Relaxed structures: Ba3FeTa2O9

One point defect at a time was put into Ba3FeTa2O9: O vacancy (next to 1 Fe and 1 Ta); Ba vacancy (site 1 of 2). The perfect cell has 30 atoms. Its lattice was held, and the atoms relaxed.

A neutral O vacancy (next to 1 Fe and 1 Ta) in Ba3FeTa2O9 (P-3m1), 30-atom cell, spin-polarized, relaxed in r2SCAN:
29
Lattice="5.7746 0 0 -2.8873 5.001 0 0 0 14.2334" pbc="T T T"
O 2.89 0 -0.001
O -1.442 2.499 -0.001
O 1.447 2.499 0.002
Ba -2.881 4.997 0.008
Ta 2.9 1.66 1.249
O 1.497 0.846 2.315
O 4.29 0.857 2.287
O 2.903 3.282 2.315
Ba 0.029 3.317 2.389
Fe -2.846 4.977 3.57
Ba 2.894 1.663 4.684
O -0.061 1.77 4.789
O 1.324 4.169 4.789
Ta 0.052 3.304 5.92
O 2.84 0.03 7.068
O 4.282 2.527 7.068
Ba -2.871 4.991 7.144
O 1.379 2.538 7.168
Ta 2.91 1.654 8.37
O 1.501 0.847 9.413
O 4.3 0.851 9.388
O 2.904 3.278 9.413
Ba 0.017 3.324 9.572
Fe -2.878 4.996 10.689
Ba 2.881 1.671 11.844
O 0.004 1.715 11.927
O -1.387 4.135 11.936
O 1.404 4.14 11.927
Ta 0.002 3.333 12.999

A neutral O vacancy (next to 1 Fe and 1 Ta) in Ba3FeTa2O9 (P-3m1), 30-atom cell, spin-polarized, relaxed in PBEsol:
29
Lattice="5.7386 0 0 -2.8693 4.9698 0 0 0 14.1139" pbc="T T T"
O 2.85 0.012 0.004
Ba 5.731 0.005 0.002
O 1.417 2.495 0.028
O 4.284 2.496 0.004
Ta 2.864 1.66 1.247
O 4.279 0.843 2.278
O 1.482 0.833 2.351
Ba 0.012 3.306 2.363
O 2.889 3.27 2.351
Fe 5.716 0.013 3.488
Ba 2.903 1.637 4.616
O -0.036 1.726 4.737
O 1.356 4.138 4.737
Ta 0.093 3.259 5.897
O 2.811 0.016 6.977
O 4.26 2.527 6.977
O 1.41 2.499 7.077
Ba -2.849 4.958 7.099
Ta 2.898 1.64 8.305
O 1.491 0.836 9.341
O 4.308 0.826 9.304
O 2.891 3.261 9.341
Ba 0.008 3.309 9.526
Fe -2.862 4.965 10.591
O -0.003 1.7 11.815
Ba 2.863 1.66 11.75
O -1.401 4.122 11.81
O 1.396 4.122 11.815
Ta -0.009 3.319 12.892

A neutral Ba vacancy (site 1 of 2) in Ba3FeTa2O9 (P-3m1), 30-atom cell, spin-polarized, relaxed in r2SCAN:
{"group": "P-3m1", "cell": {"a": 5.775, "c": 14.233}, "sites": [["Ba", "1b", 0, 0, 0.5], ["Ba", "2d", "1/3", "2/3", 0.1637], ["Ba", "2d", "1/3", "2/3", 0.6705], ["Fe", "2c", 0, 0, 0.2328], ["O", "3e", 0, 0.5, 0], ["O", "3f", 0, 0.5, 0.5], ["O", "6i", 0.1711, 0.3422, 0.3359], ["O", "6i", 0.1735, 0.347, 0.8336], ["Ta", "2d", "1/3", "2/3", 0.4104], ["Ta", "2d", "1/3", "2/3", 0.9195]]}

A neutral Ba vacancy (site 1 of 2) in Ba3FeTa2O9 (P-3m1), 30-atom cell, spin-polarized, relaxed in PBEsol:
{"group": "P-3m1", "cell": {"a": 5.739, "c": 14.114}, "sites": [["Ba", "1b", 0, 0, 0.5], ["Ba", "2d", "1/3", "2/3", 0.164], ["Ba", "2d", "1/3", "2/3", 0.6709], ["Fe", "2c", 0, 0, 0.2341], ["O", "3e", 0, 0.5, 0], ["O", "3f", 0, 0.5, 0.5], ["O", "6i", 0.17, 0.34, 0.3357], ["O", "6i", 0.1732, 0.3465, 0.8328], ["Ta", "2d", "1/3", "2/3", 0.4106], ["Ta", "2d", "1/3", "2/3", 0.9191]]}
